Relaxed point defects in Mg3MoO6 (R3)

Each is one defect in a periodic cell, named by the atoms that it adds and removes. Nearby atoms may have rearranged, and its site needn't be the most stable one. Unless it was free, the lattice is the bulk crystal's, which may come from another functional.

One interstitial Co atom (CoMg21Mo7O42, net moment 1 μB), relaxed in r2SCAN with the lattice free:
71
Lattice="5.1321 5.9186 4.6497 7.6923 -1.4795 -4.6435 -2.568 7.401 -4.651" pbc="T T T"
Co 5.152 2.965 -6.657
Mg 5.131 5.912 -6.306
O 8.713 8.887 -5.502
O 5.847 1.395 -5.421
O 3.423 3.126 -5.429
O 6.135 4.363 -5.418
O 3.351 5.73 -5.389
O 0.709 7.557 -5.4
O 5.853 7.56 -5.396
Mg 2.556 7.418 -4.659
Mg 7.708 7.39 -4.633
Mg 10.247 11.818 -4.626
Mg 5.133 2.958 -4.265
Mo 7.722 4.424 -4.087
Mo 2.573 4.469 -4.093
Mo 5.155 8.859 -4.074
O 6.747 -0.098 -3.207
O 1.687 3.086 -3.211
O -0.828 4.28 -3.164
O 9.317 4.288 -3.156
O 1.897 5.921 -3.165
O 6.974 5.889 -3.209
O -0.94 7.544 -3.152
O 4.198 7.545 -3.174
O 9.262 7.48 -3.166
O 1.619 8.719 -3.2
O 6.762 8.735 -3.152
O 4.459 10.361 -3.193
O 9.553 10.437 -3.171
O 4.449 1.457 -3.109
O 6.779 3.116 -3.109
O 4.177 4.307 -3.114
Mg 2.556 10.371 -2.391
Mg 0.016 5.893 -2.292
Mg 10.236 5.929 -2.281
Mg 7.724 10.379 -2.29
Mg 2.575 1.474 -2.242
Mg 7.695 1.485 -2.238
Mg 5.129 5.918 -2.244
Mg 0.003 2.966 -1.656
Mg 10.255 2.976 -1.657
Mg 2.56 7.388 -1.673
Mg 7.706 7.4 -1.654
Mg 5.149 11.832 -1.662
Mg 5.133 2.96 -1.517
O 3.345 11.667 -0.853
O 1.062 1.504 -0.75
O 10.985 4.657 -0.768
O 3.636 5.973 -0.752
O 0.745 7.172 -0.776
O 3.337 9.03 -0.845
O 6.25 10.367 -0.77
O 6.21 1.503 -0.739
O 3.331 2.757 -0.742
O 8.487 2.753 -0.744
O 0.734 4.597 -0.734
O 5.858 4.622 -0.742
O 8.757 5.951 -0.732
O 5.915 7.211 -0.746
Mg 2.592 4.444 -0.006
Mg 7.686 4.422 -0.002
Mg 5.143 8.9 0.039
Mo 2.567 10.338 0.338
Mo 2.538 1.47 0.572
Mo 10.241 5.903 0.563
Mo 5.143 5.954 0.571
O 4.181 4.604 1.449
O 1.875 2.953 1.469
O 9.32 4.592 1.491
O 6.756 5.778 1.474
O 4.445 7.404 1.497
